Relaxed structures: amorphous SiO2/HfO2 with an oxide layer of 50% Bi and 50% Ta

Each slab has the added oxide between SiO2 below and HfO2 above. Learned potentials melted, quenched and relaxed it. DFT then relaxed only its middle, for up to 12 steps.

A slab (Bi4Hf24O112Si24Ta4), relaxed in r2SCAN:
168
Lattice="10.5 0 0 0 10.5 0 0 0 30" pbc="T T F"
O 7.487 4.775 5.296
O 4.785 4.361 5.405
O 6.222 2.207 5.568
O 9.976 4.324 5.729
O 2.153 3.563 5.765
O 9.567 6.902 5.761
Si 6.265 3.812 5.854
O 1.538 8.068 5.981
O 0.274 1.742 6.055
Si 8.825 5.439 6.059
O 9.984 9.557 6.15
O 6.051 10.086 6.128
O 8.296 1.01 6.221
Si 0.625 3.317 6.299
Si 3.409 4.463 6.288
O 2.889 5.972 6.31
O 4.306 8.141 6.385
Si 10.488 8.053 6.499
Si 9.77 0.587 6.642
Si 6.728 1.001 6.552
Si 2.859 7.511 6.749
Si 5.507 8.925 7.131
O 6.395 3.799 7.474
O 8.242 5.737 7.545
O 6.797 7.999 7.569
O 3.838 4.085 7.822
O 0.604 3.731 7.853
O 9.853 0.628 8.249
O 6.477 1.127 8.18
O 0.049 7.833 8.151
O 2.609 7.785 8.333
Si 7.15 6.618 8.362
O 4.895 9.647 8.449
Si 5.287 4.387 8.484
O 5.663 5.964 8.55
Si 1.269 7.443 9.15
Si 6.075 10.485 9.232
Si 0.541 4.395 9.376
O 1.286 5.826 9.355
O 7.605 9.935 9.535
Si 8.819 0.596 9.579
O 7.782 6.744 9.844
O 5.636 3.569 9.857
O 9.552 4.708 10.022
O 7.962 1.963 10.076
O 5.529 0.876 10.442
O 1.385 3.49 10.44
Si 6.416 2.277 10.546
O 1.333 8.255 10.499
O 9.86 0.27 10.72
Si 8.716 5.854 10.886
O 9.669 6.848 11.701
O 3.544 2.808 11.932
Si 1.905 2.9 11.863
O 1.365 1.395 11.995
O 7.653 5.221 11.964
O 6.226 2.568 12.117
Si 0.064 0.454 12.154
Bi 5.695 5.792 12.348
Bi 1.035 7.432 12.418
O 0.457 9.46 12.726
Si 4.823 2.687 12.931
O 1.417 3.844 13.112
O 9.553 0.91 13.313
O 5.048 4.18 13.635
O 4.694 1.519 14.048
O 5.663 6.872 14.121
O 4.596 9.318 14.232
Bi 9.337 9.5 14.34
O 0.196 7.768 14.595
Si 1.544 3.749 14.76
Si 4.094 0.231 14.892
O 2.468 0.294 14.882
O 3.101 7.234 14.867
Si 4.618 7.828 14.965
O 3.094 3.769 15.182
O 0.829 2.367 15.254
O 0.861 5.068 15.434
O 6.818 4.147 15.57
Ta 4.922 4.099 15.843
Si 1.329 0.939 15.884
Hf 1.43 6.919 15.926
O 0.036 10.37 16.03
O 4.693 0.246 16.398
O 5.113 8.019 16.526
O 8.012 9.219 16.51
Bi 8.458 4.329 16.774
O 8.609 1.942 17.002
O 4.853 2.749 17.038
O 4.811 5.495 16.977
O 2.002 1.149 17.304
O 0.25 7.893 17.355
Hf 6.133 9.582 17.428
O 8.028 6.204 17.749
O 2.566 6.861 17.653
Ta 9.525 9.261 17.693
Hf 3.835 1.611 18.327
Hf 4.686 6.74 18.584
O 7.363 3.531 18.66
O 7.728 10.453 18.662
O 5.363 0.386 18.838
Ta 8.307 1.828 18.822
O 5.961 8.372 19.003
O 8.912 8.154 19.112
O 10.27 10.384 19.077
O 2.329 2.77 19.169
O 10.079 5.504 19.442
Hf 1.648 6.505 19.415
O 2.804 0.156 19.546
O 3.251 5.278 19.45
O 9.899 2.513 19.605
O 6.278 5.756 19.695
Ta 8.209 6.29 19.651
Hf 1.141 1.275 19.861
O 3.459 7.69 19.926
O 4.645 2.74 20.001
O 7.035 1.819 20.477
O 1.053 8.028 20.549
Hf 6.434 10.359 20.517
Hf 6.272 3.828 20.665
Hf 3.047 3.811 20.826
Hf 9.755 8.928 20.949
Hf 2.857 9.256 20.934
Hf 10.237 4.025 20.962
O 8.242 4.691 21.122
O 1.367 5.208 21.264
O 8.514 7.334 21.25
O 1.23 2.639 21.358
O 4.669 10.182 21.419
O 8.293 10.237 21.374
O 1.085 10.377 21.425
O 4.726 4.79 21.513
O 2.977 3.838 23.041
O 6.479 3.834 23.039
O 9.974 3.836 23.038
O 2.981 9.087 23.045
O 6.475 9.086 23.038
O 9.976 9.085 23.041
O 2.977 1.115 23.237
O 6.475 1.114 23.238
O 9.976 1.112 23.235
O 2.978 6.365 23.235
O 6.477 6.363 23.233
O 9.977 6.364 23.235
Hf 1.226 0.002 23.526
Hf 4.726 0 23.527
Hf 8.225 0.001 23.523
Hf 1.226 5.253 23.523
Hf 4.727 5.251 23.521
Hf 8.226 5.251 23.522
Hf 2.977 2.588 24.625
Hf 6.476 2.588 24.626
Hf 9.975 2.589 24.623
Hf 2.979 7.836 24.627
Hf 6.477 7.838 24.623
Hf 9.977 7.838 24.626
O 1.226 1.443 25.05
O 8.227 1.442 25.048
O 1.224 3.884 24.997
O 4.728 3.883 24.997
O 8.227 3.885 24.999
O 1.228 6.692 25.05
O 4.728 6.69 25.048
O 8.227 6.692 25.047
O 1.226 9.133 25.001
O 4.73 9.133 25.003
O 8.224 9.134 24.998
O 4.725 1.441 25.052

A slab (Bi4Hf24O112Si24Ta4), relaxed in r2SCAN:
168
Lattice="10.5 0 0 0 10.5 0 0 0 30" pbc="T T F"
O 8.751 1.072 5.386
O 0.899 1.515 5.503
O 9.747 3.645 5.594
O 7.981 8.925 5.664
O 6.188 0.344 5.864
O 3.649 1.097 5.918
O 9.071 6.394 5.87
Si 9.928 2.061 5.974
Si 7.746 10.481 6.103
O 7.373 4.471 6.242
Si 8.949 4.845 6.375
Si 2.13 1.106 6.501
Si 8.864 7.868 6.545
O 10.311 8.581 6.624
Si 5.07 1.144 6.716
O 5.533 2.681 6.882
O 1.906 10.106 7.078
Si 6.373 3.944 7.393
O 9.815 1.931 7.603
O 2.064 2.247 7.635
O 8.029 0.079 7.709
O 5.334 5.141 7.734
Si 0.784 9.171 7.761
O 9.45 4.824 7.932
O 8.181 7.773 8.03
O 4.922 0.519 8.216
O 1.421 7.861 8.447
Si 9.256 0.728 8.542
O 7.304 3.575 8.687
O 10.433 10.126 8.773
O 3.167 4.187 8.883
Si 4.35 5.271 9.002
Si 2.384 2.801 9.098
O 3.718 6.763 9.082
Si 8.555 4.496 9.241
Si 7.907 7.479 9.602
Si 2.313 7.313 9.66
Si 4.689 0.835 9.784
O 8.688 1.265 9.929
O 3.357 1.749 9.897
O 8.197 5.922 9.877
O 1.123 2.909 10.052
O 6.356 7.588 10.05
O 6.011 1.623 10.212
O 9.289 3.751 10.418
O 5.188 5.218 10.396
O 1.674 6.088 10.494
O 8.728 8.429 10.637
O 2.477 8.588 10.647
O 4.538 10.066 10.78
Si 7.42 1.392 10.948
Si 5.688 6.574 11.15
Si 0.066 3.256 11.234
Si 3.763 8.904 11.598
O 7.399 10.478 11.692
O 4.539 7.51 11.806
O 7.514 2.604 11.996
Si 8.364 9.242 12.037
Si 1.693 5.613 12.05
O 10.314 1.996 12.188
O 0.594 4.446 12.18
Bi 0.987 0.268 12.312
O 6.59 6.066 12.39
O 3.124 5.006 12.512
O 9.741 9.668 12.776
O 5.17 3.371 12.937
O 1.238 6.868 12.942
O 3.215 9.345 13.047
O 7.422 8.407 13.055
Si 6.665 2.913 13.346
Si 3.966 4.193 13.632
O 8.939 6.445 13.563
Si 7.367 6.866 13.576
O 7.447 4.058 14.213
O 1.593 0.804 14.254
O 6.76 1.566 14.252
O 3.023 3.104 14.365
Ta 0.036 6.903 14.451
O 4.428 0.415 14.824
O 4.569 5.152 14.769
O 6.644 6.814 15.021
O 0.578 8.618 15.037
Ta 3.413 9.276 15.041
O 3.221 7.346 15.128
Bi 8.911 2.995 15.228
O 0.71 5.293 15.178
Ta 2.869 1.655 15.559
Ta 4.848 6.686 15.851
Hf 6.313 0.64 15.988
O 5.045 8.744 16.002
O 7.97 10.004 16.01
Bi 10.197 10.312 16.039
O 9.475 6.852 16.163
O 2.445 10.183 16.34
O 7.521 2.186 16.587
O 4.458 1.993 16.694
O 1.581 2.334 16.749
O 9.121 3.984 17.094
Hf 0.098 5.388 17.085
O 4.383 6.014 17.499
O 1.752 6.373 17.715
Bi 8.124 7.896 17.674
O 10.366 9.386 17.951
O 6.926 6.276 18.184
O 6.335 0.857 18.275
O 9.926 1.544 18.415
Hf 8.073 2.576 18.564
O 9.823 6.724 18.588
Hf 4.638 2.269 18.72
O 2.953 0.951 18.821
Hf 1.429 2.467 18.799
O 0.535 4.27 18.882
Hf 1.052 7.96 18.868
O 6.176 3.543 18.99
O 3.184 3.729 19.016
O 3.014 8.121 19.09
Hf 3.241 5.885 19.163
O 8.284 9.374 19.687
O 8.453 4.095 19.817
Hf 9.935 0.119 19.921
Hf 6.66 5.373 19.894
O 5.059 9.177 20.143
Hf 3.229 9.935 20.128
Hf 6.563 10.378 20.083
Hf 9.904 5.416 20.16
O 1.129 9.447 20.248
O 4.823 6.161 20.335
O 8.193 1.381 20.393
O 1.252 6.519 20.408
O 4.875 1.292 20.499
O 0.968 1.577 20.509
O 8.233 6.53 20.584
O 3.008 0.131 22.141
O 6.512 0.129 22.142
O 10.007 0.136 22.144
O 3.006 5.379 22.146
O 6.507 5.38 22.144
O 10.014 5.386 22.149
O 3.009 2.657 22.338
O 6.511 2.656 22.338
O 10.009 2.664 22.335
O 3.009 7.906 22.34
O 6.511 7.906 22.338
O 10.011 7.912 22.337
Hf 1.257 1.545 22.624
Hf 4.759 1.543 22.625
Hf 8.261 1.544 22.627
Hf 1.259 6.793 22.632
Hf 4.759 6.793 22.629
Hf 8.261 6.795 22.628
Hf 3.008 4.128 23.729
Hf 6.51 4.128 23.727
Hf 10.01 4.13 23.73
Hf 3.01 9.379 23.726
Hf 6.511 9.379 23.727
Hf 10.01 9.382 23.728
O 1.258 0.174 24.096
O 4.759 0.172 24.098
O 8.258 0.172 24.102
O 1.26 5.423 24.108
O 4.758 5.421 24.102
O 8.257 5.422 24.099
O 1.258 2.98 24.153
O 4.76 2.98 24.152
O 8.261 2.981 24.155
O 1.26 8.233 24.156
O 4.76 8.231 24.152
O 8.261 8.231 24.155

A slab (Bi4Hf24O112Si24Ta4), relaxed in r2SCAN:
168
Lattice="10.5 0 0 0 10.5 0 0 0 30" pbc="T T F"
O 8.5 3.417 5.004
O 6.526 1.433 5.523
Si 7.221 2.867 5.924
O 3.839 0.305 6.092
O 5.876 3.805 6.137
Si 9.366 3.855 6.394
Si 5.399 0.698 6.489
O 9.153 5.465 6.546
O 0.466 3.497 6.614
O 6.089 9.77 6.757
O 1.533 9.385 6.944
Si 2.679 0.043 7.24
O 3.312 3.668 7.237
O 8.234 2.994 7.276
O 7.688 7.738 7.334
Si 4.943 3.433 7.448
O 1.906 1.447 7.472
Si 1.785 3.06 7.539
O 5.182 1.82 7.679
Si 8.811 6.591 7.667
O 10.291 7.312 7.859
Si 6.584 8.789 7.924
Si 1.046 8.331 8.122
O 5.242 8.067 8.547
O 5.672 4.279 8.627
O 2.461 7.602 8.566
O 3.459 9.999 8.586
O 8.081 5.749 8.865
O 1.367 3.552 9.035
O 7.314 9.8 8.973
Si 3.756 8.474 9.118
O 0.505 9.265 9.336
Si 6.968 4.712 9.52
O 7.689 3.403 10.152
O 10.306 5.315 10.214
Si 0.646 3.967 10.393
O 8.894 8.461 10.432
Si 7.928 9.775 10.439
O 8.397 0.837 10.618
O 10.209 2.674 10.645
O 3.774 8.327 10.742
O 6.39 5.557 10.786
Si 8.675 2.391 10.934
Si 0.518 9.157 10.982
O 1.881 9.952 11.432
Bi 9.348 6.649 11.5
O 6.776 9.479 11.525
O 1.638 4.123 11.649
O 0.661 7.64 11.56
Si 3.27 9.353 11.916
O 4.364 0.047 11.953
O 4.071 4.941 11.96
O 10.017 9.954 12.047
Si 5.534 5.572 12.159
Si 5.867 10.388 12.494
O 6.512 1.353 12.563
O 8.58 2.728 12.587
Si 2.768 4.392 12.742
O 5.523 7.044 12.765
O 6.319 4.614 13.254
Si 7.789 1.621 13.496
O 3.139 2.94 13.459
O 3.236 8.811 13.506
Si 9.829 9.811 13.633
O 8.737 0.448 14.044
O 2.289 5.364 13.954
O 9.12 8.372 14.017
O 5.957 9.78 13.97
O 8.585 5.86 14.216
Hf 5.065 8.06 14.408
O 0.682 9.978 14.457
Ta 7.526 4.28 14.629
O 7.253 2.398 14.794
O 0.9 3.035 14.802
Si 2.494 2.657 14.9
Si 8.477 7.278 15.027
O 4.421 6.367 15.401
O 6.924 7.602 15.447
Hf 2.404 9.57 15.476
O 2.888 1.212 15.628
Hf 2.547 5.819 15.879
O 9.053 3.771 16.024
O 4.205 9.033 16.027
O 3.183 3.598 16.078
Si 0.167 3.661 16.143
O 6.634 4.644 16.168
O 1.666 7.699 16.161
O 9.291 7.073 16.403
O 0.834 5.014 16.639
O 0.515 2.372 17.115
O 1.03 10.01 17.128
Bi 5.766 6.48 17.246
O 9.06 9.597 17.155
O 5.68 2.256 17.319
O 8.267 1.404 17.419
Ta 3.864 2.122 17.431
Hf 0.035 8.188 17.387
Bi 6.816 10.07 17.426
Ta 10.089 0.797 17.491
Hf 7.571 3.333 17.786
O 3.363 6.044 17.921
O 3.635 0.54 18.397
O 6.719 8.146 18.456
O 6.801 5.04 18.615
O 3.399 3.256 18.811
O 9.265 3.524 18.888
O 3.009 8.541 19.225
O 10.289 0.853 19.305
O 10.17 8.249 19.402
Ta 3.302 6.79 19.62
O 6.735 10.371 19.573
O 6.771 2.82 19.736
O 5.148 6.585 20.25
Hf 3.23 10.273 20.335
O 1.75 6.23 20.373
O 1.954 1.283 20.518
Hf 6.551 8.256 20.476
Hf 9.872 2.804 20.612
Hf 6.568 4.845 20.567
O 7.724 6.556 20.718
Hf 3.059 2.889 20.768
Hf 10.009 9.983 20.752
O 4.536 1.329 20.909
Hf 6.576 1.321 20.929
Bi 9.967 6.528 20.869
O 8.705 1.185 21.153
O 1.16 3.709 21.203
O 4.879 9.207 21.229
O 4.798 4.054 21.277
O 8.428 4.071 21.321
O 8.341 9.037 21.292
O 1.32 9.403 21.284
O 3.068 2.555 22.895
O 6.565 2.558 22.898
O 10.071 2.562 22.894
O 3.07 7.806 22.886
O 6.569 7.81 22.891
O 10.069 7.812 22.895
O 3.069 5.08 23.082
O 6.571 5.085 23.085
O 10.068 5.089 23.092
O 3.071 10.333 23.089
O 6.572 10.338 23.084
O 10.071 10.338 23.081
Hf 1.316 3.97 23.377
Hf 4.819 3.966 23.376
Hf 8.32 3.972 23.379
Hf 1.32 9.22 23.373
Hf 4.821 9.22 23.373
Hf 8.321 9.221 23.373
Hf 3.07 1.304 24.479
Hf 6.571 1.303 24.479
Hf 10.071 1.305 24.475
Hf 3.071 6.554 24.47
Hf 6.571 6.556 24.474
Hf 10.07 6.559 24.48
O 8.322 2.597 24.849
O 1.322 7.849 24.846
O 4.819 7.848 24.844
O 8.319 7.851 24.847
O 1.319 0.155 24.902
O 4.823 0.157 24.9
O 8.321 0.155 24.901
O 1.316 2.597 24.851
O 4.816 2.599 24.855
O 1.322 5.408 24.903
O 4.82 5.407 24.896
O 8.318 5.409 24.908

A slab (Bi4Hf24O112Si24Ta4), relaxed in r2SCAN:
168
Lattice="10.5 0 0 0 10.5 0 0 0 30" pbc="T T F"
O 1.021 2.878 5.447
O 8.848 3.365 5.427
O 9.662 0.844 5.578
O 3.728 3.622 5.613
O 1.872 5.429 5.634
O 8.934 8.699 5.574
O 8.555 5.945 5.657
O 5.6 1.878 5.915
O 6.349 4.383 5.909
Si 10.038 2.383 5.967
Si 2.183 3.877 6.043
Si 7.954 4.515 6.173
O 3.03 7.819 6.261
Si 8.817 10.15 6.309
Si 5.149 3.364 6.361
Si 9.135 7.288 6.376
O 4.617 9.996 6.43
O 7.244 10.468 6.426
Si 1.817 6.752 6.589
O 0.26 7.228 6.554
Si 5.798 0.552 6.806
Si 4.233 8.568 7.096
O 5.679 7.827 7.291
O 10.024 2.492 7.595
O 2.139 3.711 7.663
O 8.223 7.359 7.735
O 8.171 4.303 7.789
O 9.385 9.998 7.811
O 4.959 3.397 7.988
O 2.187 6.271 8.101
O 5.723 0.973 8.388
Si 9.48 3.697 8.537
Si 6.803 7.678 8.46
O 0.044 4.913 8.639
O 3.749 8.803 8.61
O 1.15 9.013 8.608
Si 1.66 4.864 8.696
Si 10.202 9.527 9.092
Si 5.385 2.361 9.169
O 6.825 9.014 9.333
O 6.373 6.431 9.409
Si 2.468 8.847 9.53
O 9.389 3.12 10.028
O 9.23 8.603 10.035
O 6.612 2.986 10.052
O 2.242 4.595 10.165
O 0.067 0.131 10.291
O 4.195 2.149 10.265
O 2.254 7.561 10.494
O 2.814 10.076 10.518
Si 7.751 8.975 10.687
Si 6.194 6.562 11.016
O 4.682 6.993 11.383
O 7.36 10.343 11.429
O 7.275 7.647 11.525
Si 9.664 3.175 11.619
Si 6.71 3.567 11.576
O 6.374 5.124 11.681
Si 1.974 4.47 11.757
Si 3.16 7.211 11.784
Si 10.482 0.221 11.931
Si 4.133 2.243 11.887
O 0.381 4.21 11.989
Si 2.865 10.102 12.119
O 10.082 1.761 12.239
O 8.183 3.433 12.241
O 2.904 3.242 12.299
O 5.574 2.764 12.435
O 2.481 5.881 12.454
O 3.905 0.768 12.569
O 1.431 0.043 12.661
O 3.162 8.588 12.709
O 9.52 9.736 12.759
Bi 7.742 0.141 13.49
O 6.789 8.95 14.164
O 5.375 1.255 15.379
O 9.833 4.426 15.479
Bi 2.644 7.666 15.495
O 10.208 7.93 15.629
O 9.902 0.897 15.676
O 5.712 4.183 15.687
O 4.778 6.876 15.872
O 4.302 9.33 15.892
Bi 3.153 0.577 15.954
Hf 6.239 8.545 15.979
O 7.303 6.631 16.371
Hf 9.845 2.768 16.471
O 1.785 9.444 16.489
Ta 5.833 2.452 16.627
O 7.783 9.749 16.615
O 7.76 2.602 16.734
Bi 9.553 6.231 16.654
Hf 10.034 9.672 16.657
Ta 5.744 5.593 16.874
O 2.081 6.234 16.917
O 1.34 2.527 17.01
O 4.099 2.917 17.426
O 0.492 0.113 18.24
O 4.333 5.521 18.249
O 6.125 8.336 18.166
O 3.263 0.751 18.304
O 6.114 1.281 18.269
O 9.527 3.84 18.301
O 6.547 4.382 18.293
O 9.132 8.446 18.299
Ta 2.443 2.715 18.511
O 1.085 7.875 18.568
O 8.669 0.997 18.683
O 3.538 8.031 18.662
Hf 7.561 9.725 18.702
Ta 2.42 6.395 18.823
O 1.827 4.481 18.862
Hf 2.177 9.588 18.948
Hf 7.735 2.783 18.963
O 1.029 2.322 19.841
Hf 10.2 0.789 20.035
Hf 4.933 1.063 20.009
Hf 5.233 4.73 20.041
Hf 10.13 7.871 20.039
Hf 5.113 8.045 19.988
Hf 10.438 4.462 20.064
O 3.645 2.729 20.249
O 6.144 9.871 20.197
O 6.219 2.795 20.33
O 1.036 6.23 20.261
O 6.201 6.38 20.265
O 9.095 6.078 20.37
O 9.028 2.785 20.54
O 3.635 6.176 20.492
O 0.908 9.637 20.494
O 8.82 9.619 20.479
O 3.632 9.846 20.474
O 4.805 0.974 22.147
O 10.053 0.971 22.128
O 4.803 4.473 22.147
O 10.053 4.466 22.132
O 4.806 7.968 22.146
O 10.053 7.972 22.13
O 2.277 0.97 22.334
O 7.524 0.967 22.331
O 2.279 4.467 22.337
O 7.524 4.469 22.325
O 2.28 7.972 22.336
O 7.525 7.967 22.322
Hf 3.395 2.718 22.633
Hf 8.642 2.719 22.61
Hf 3.396 6.22 22.63
Hf 8.643 6.218 22.609
Hf 3.394 9.721 22.629
Hf 8.642 9.718 22.608
Hf 0.801 0.968 23.718
Hf 6.06 0.966 23.729
Hf 0.805 4.465 23.72
Hf 6.061 4.468 23.726
Hf 0.804 7.969 23.717
Hf 6.062 7.965 23.724
O 4.766 2.722 24.106
O 7.209 2.719 24.142
O 10.01 2.717 24.084
O 1.951 6.218 24.146
O 4.765 6.219 24.106
O 7.209 6.218 24.14
O 10.011 6.219 24.084
O 4.765 9.721 24.101
O 7.208 9.712 24.143
O 10.009 9.724 24.083
O 1.952 2.715 24.154
O 1.95 9.719 24.15

A slab (Bi4Hf24O112Si24Ta4), relaxed in r2SCAN:
168
Lattice="10.5 0 0 0 10.5 0 0 0 30" pbc="T T F"
O 0.058 4.29 5.278
O 0.013 8.662 5.27
O 8.322 10.027 5.349
O 9.067 2.102 5.386
O 1.52 6.485 5.521
O 8.272 7.332 5.543
O 2.605 4.09 5.643
O 2.578 8.879 5.609
O 6.614 1.457 5.667
O 8.034 4.657 5.74
Si 9.26 3.594 5.947
Si 9.034 8.709 5.919
Si 8.101 0.973 6.022
Si 1.323 4.971 6.017
Si 1.286 8.006 5.998
O 4.821 10.1 6.033
O 4.25 2.17 6.127
O 4.728 7.453 6.164
Si 5.319 1.043 6.523
O 4.949 4.838 6.465
Si 8.076 6.075 6.547
Si 3.943 8.838 6.46
Si 3.852 3.66 6.555
Si 5.199 6.271 7.17
O 6.773 6.34 7.431
O 9.126 8.83 7.544
O 8.233 0.871 7.645
O 9.481 3.463 7.564
O 1.112 4.947 7.646
O 9.29 6.03 7.628
O 1.049 8.034 7.611
O 3.565 8.89 8.039
O 5.707 0.946 8.113
O 3.523 3.583 8.115
Si 10.117 4.784 8.268
Si 10.39 8.672 8.546
O 4.507 6.543 8.617
O 0.224 10.298 8.619
Si 7.152 0.854 8.864
O 1.491 1.993 8.892
Si 2.919 2.569 9.133
Si 4.02 7.959 9.271
Si 0.626 0.777 9.81
O 7.299 2.174 9.763
O 7.335 10.097 9.823
O 10.219 4.738 9.87
O 10.341 8.108 10.033
O 5.133 8.809 10.013
O 3.865 2.066 10.242
O 2.867 7.647 10.329
O 10.131 1.658 10.68
Si 6.509 9.106 10.806
O 7.313 7.754 10.914
O 1.313 10.213 10.882
Si 7.396 2.534 11.338
Si 0.338 8.908 11.39
O 8.329 3.838 11.454
Si 9.737 4.701 11.46
O 5.869 2.952 11.745
Si 4.361 2.426 11.796
O 9.186 6.119 11.985
Si 2.833 7.702 11.959
O 3.379 3.651 12.149
Bi 7.106 6.191 12.231
O 9.624 9.563 12.184
O 6.079 9.792 12.217
O 1.265 7.923 12.283
O 7.874 1.417 12.376
O 4.126 1.036 12.529
O 0.339 4.146 12.503
O 3.46 6.301 12.45
O 3.658 8.923 12.585
Bi 9.867 1.08 12.765
Si 4.707 10.081 13.03
Si 3.53 4.885 13.226
O 7.321 7.414 13.857
O 4.903 4.689 14.028
O 2.333 4.804 14.299
O 9.443 3.19 14.477
Ta 0.46 4.44 14.578
O 4.729 10.193 14.627
O 10.245 6.069 14.873
O 3.437 2.193 15.269
Hf 8.531 7.139 15.29
O 9.511 8.858 15.358
O 1.125 0.312 15.467
Hf 3.075 0.331 15.731
O 6.294 2.533 15.65
O 7.798 5.094 15.678
O 8.485 1.051 15.844
Ta 8.048 3.268 15.811
Bi 4.516 3.797 15.956
O 2.915 8.64 16.017
O 0.777 3.853 16.344
Hf 10.003 10.333 16.469
O 5.125 6.534 16.841
Bi 6.684 0.374 16.868
O 7.606 7.873 16.937
Ta 3.652 7.639 17.328
O 8.427 3.093 17.583
O 3.344 0.62 17.709
O 2.509 6.177 17.946
O 0.547 1.434 17.981
O 5.035 8.841 18.016
O 0.165 8.998 18.012
Ta 6.465 7.152 18.217
O 3.102 3.442 18.326
Hf 0.911 3.459 18.331
O 8.402 0.145 18.426
O 6.156 1.821 18.419
O 0.015 5.394 18.564
O 7.441 5.687 18.738
Hf 0.933 7.162 18.924
O 2.652 8.622 18.895
Hf 1.56 10.478 18.872
Hf 4.244 1.767 19.32
Hf 8.069 2.147 19.409
O 4.7 6.758 19.491
O 6.975 8.394 19.589
O 9.745 3.27 19.66
Hf 3.473 4.993 19.828
Hf 8.899 9.183 19.901
Hf 8.931 5.203 19.994
O 9.676 7.314 19.988
Hf 4.474 8.818 20.104
O 2.562 0.967 20.244
O 5.236 0.144 20.308
O 4.718 3.439 20.307
O 1.792 3.958 20.314
O 0.253 10.004 20.379
O 7.386 3.684 20.559
O 1.935 6.557 20.57
O 7.992 0.996 21.18
O 3.033 9.181 21.552
O 0.043 1.712 21.703
O 10.212 5.022 21.712
O 7.983 6.039 21.765
O 8.155 8.87 21.82
O 4.566 5.253 21.881
O 5.471 8.627 21.962
Hf 1.074 3.422 22.126
Hf 6.058 3.734 22.147
Hf 1.36 0.076 22.162
Hf 6.5 10.473 22.229
O 5.363 1.812 22.302
Hf 0.966 6.683 22.384
O 0.508 8.652 22.498
O 2.387 1.972 22.653
Hf 6.638 7.156 22.909
Hf 9.058 1.658 23.072
O 2.002 4.878 23.133
O 7.691 3.153 23.194
Hf 8.846 4.966 23.289
Hf 3.846 8.793 23.365
Hf 9.231 8.936 23.531
O 6.568 5.229 23.596
O 2.549 7.206 23.591
O 7.88 0.114 23.738
O 10.379 0.208 23.683
Hf 3.973 1.563 23.735
O 10.154 3.346 23.715
Hf 3.856 5.466 23.696
O 9.929 6.626 23.775
O 2.651 10.355 23.895
O 5.164 10.373 23.855
O 4.935 7.179 24.128
O 4.303 3.513 24.21
O 7.697 7.914 24.302
